Relaxed surfaces of Fe5Sn7 (I4mm)

Miller indices refer to the conventional cell with roughly a = 8.3 Å, c = 6.6 Å. A slab's termination, or an adsorbate's site, needn't be the most stable one. Unless it was free, the lattice is the bulk crystal's, which may come from another functional.

A (101) slab with Cl added as an adsorbate (1 Cl, 20 Fe and 28 Sn atoms, net moment 1.1 μB), relaxed in RPBE with the first 26 atoms held:
49
Lattice="6.8501 0 0 3.2691 13.3067 0 0 0 24.7769" pbc="T T F"
Sn 3.442 10.928 5.826
Sn 4.608 0.575 5.917
Sn 5.006 4.057 6.481
Sn 0.817 0.576 6.629
Sn 6.944 10.721 6.592
Sn 2.341 7.467 6.696
Fe 3.084 2.361 7.397
Fe 4.782 9.163 7.406
Fe 5.276 1.929 8.329
Fe 4.784 11.392 8.325
Fe 3.152 4.65 8.378
Fe 6.952 8.576 8.368
Sn 0.857 3.119 8.632
Sn 4.822 6.789 8.627
Sn 3.144 0.125 8.909
Sn 2.528 9.691 8.872
Sn 7.864 6.166 9.295
Sn 9.499 12.819 9.295
Fe 5.347 4.198 9.35
Fe 6.981 10.851 9.35
Fe 3.256 2.553 9.881
Fe 4.891 9.206 9.881
Sn 5.416 1.939 11.137
Sn 3.173 4.791 11.14
Sn 7.05 8.593 11.137
Sn 4.808 11.444 11.14
Sn 2.021 1.618 11.856
Sn 3.682 8.212 11.87
Sn 6.26 4.838 12.012
Sn 7.813 11.586 12.02
Fe 10.023 13.215 12.422
Fe 8.404 6.575 12.522
Fe 6.781 2.214 13.423
Fe 5.403 12.713 13.415
Fe 3.782 6.028 13.481
Fe 8.401 8.875 13.473
Sn 4.497 0.494 14.44
Sn 6.169 7.059 14.362
Sn 3.134 10.961 14.376
Fe 2.074 1.625 14.52
Sn 1.586 4.277 14.474
Sn 6.236 10.229 14.507
Sn 4.626 3.628 14.582
Fe 3.759 8.327 14.573
Fe 0.188 0.188 14.882
Fe 1.88 6.849 14.979
Sn 6.855 2.419 16.404
Sn 5.481 12.569 16.369
Cl 3.027 7.772 16.745

A (101) slab with N added as an adsorbate (20 Fe, 1 N and 28 Sn atoms, net moment 1 μB), relaxed in RPBE with the first 32 atoms held:
49
Lattice="6.8501 0 0 3.2691 13.3067 0 0 0 24.7769" pbc="T T F"
Sn 3.45 10.928 5.822
Sn 4.61 0.575 5.918
Sn 5.005 4.056 6.481
Sn 0.819 0.577 6.628
Sn 6.944 10.719 6.592
Sn 2.34 7.468 6.698
Fe 3.083 2.36 7.397
Fe 4.781 9.163 7.41
Fe 5.275 1.929 8.329
Fe 4.784 11.394 8.324
Fe 3.151 4.648 8.378
Fe 6.954 8.576 8.367
Sn 0.856 3.119 8.63
Sn 4.822 6.788 8.627
Sn 3.144 0.125 8.91
Sn 2.528 9.694 8.872
Sn 7.864 6.166 9.295
Sn 9.499 12.819 9.295
Fe 5.347 4.198 9.35
Fe 6.981 10.851 9.35
Fe 3.256 2.553 9.881
Fe 4.891 9.206 9.881
Sn 5.416 1.939 11.137
Sn 3.173 4.791 11.14
Sn 7.05 8.593 11.137
Sn 4.808 11.444 11.14
Sn 2.019 1.583 11.868
Sn 6.23 4.885 11.918
Sn 3.654 8.236 11.868
Sn 7.864 11.538 11.918
Fe 8.402 6.581 12.418
Fe 10.036 13.235 12.418
Fe 5.408 12.686 13.404
Fe 6.77 2.171 13.453
Fe 3.752 5.989 13.481
Fe 8.382 8.906 13.574
Sn 3.165 10.984 14.267
Sn 4.505 0.429 14.415
Sn 6.161 10.136 14.431
Fe 2.084 1.578 14.524
Sn 4.625 3.563 14.54
Sn 1.588 4.186 14.503
Sn 6.086 6.896 14.463
Fe 3.879 8.326 14.459
Fe 1.791 6.735 14.818
Fe 0.196 0.152 14.931
N 2.265 8.405 15.174
Sn 6.837 2.337 16.434
Sn 5.533 12.523 16.351

A (101) slab (20 Fe and 28 Sn atoms, net moment 0.7 μB), relaxed in RPBE with the first 32 atoms held:
48
Lattice="6.8501 0 0 3.2691 13.3067 0 0 0 24.7769" pbc="T T F"
Sn 3.45 10.928 5.822
Sn 4.61 0.575 5.918
Sn 5.005 4.056 6.481
Sn 0.819 0.577 6.628
Sn 6.944 10.719 6.592
Sn 2.34 7.468 6.698
Fe 3.083 2.36 7.397
Fe 4.781 9.163 7.41
Fe 5.275 1.929 8.329
Fe 4.784 11.394 8.324
Fe 3.151 4.648 8.378
Fe 6.954 8.576 8.367
Sn 0.856 3.119 8.63
Sn 4.822 6.788 8.627
Sn 3.144 0.125 8.91
Sn 2.528 9.694 8.872
Sn 7.864 6.166 9.295
Sn 9.499 12.819 9.295
Fe 5.347 4.198 9.35
Fe 6.981 10.851 9.35
Fe 3.256 2.553 9.881
Fe 4.891 9.206 9.881
Sn 5.416 1.939 11.137
Sn 3.173 4.791 11.14
Sn 7.05 8.593 11.137
Sn 4.808 11.444 11.14
Sn 2.019 1.583 11.868
Sn 6.23 4.885 11.918
Sn 3.654 8.236 11.868
Sn 7.864 11.538 11.918
Fe 8.402 6.581 12.418
Fe 10.036 13.235 12.418
Fe 6.775 2.203 13.425
Fe 5.39 12.693 13.421
Fe 3.774 6.033 13.493
Fe 8.382 8.885 13.482
Sn 4.492 0.461 14.384
Sn 6.156 10.18 14.435
Fe 2.061 1.605 14.531
Sn 4.61 3.612 14.541
Sn 1.559 4.262 14.468
Sn 6.114 7.013 14.478
Fe 3.763 8.333 14.451
Sn 3.048 10.925 14.497
Fe 1.862 6.846 14.814
Fe 0.172 0.158 14.888
Sn 5.472 12.508 16.347
Sn 6.815 2.386 16.391
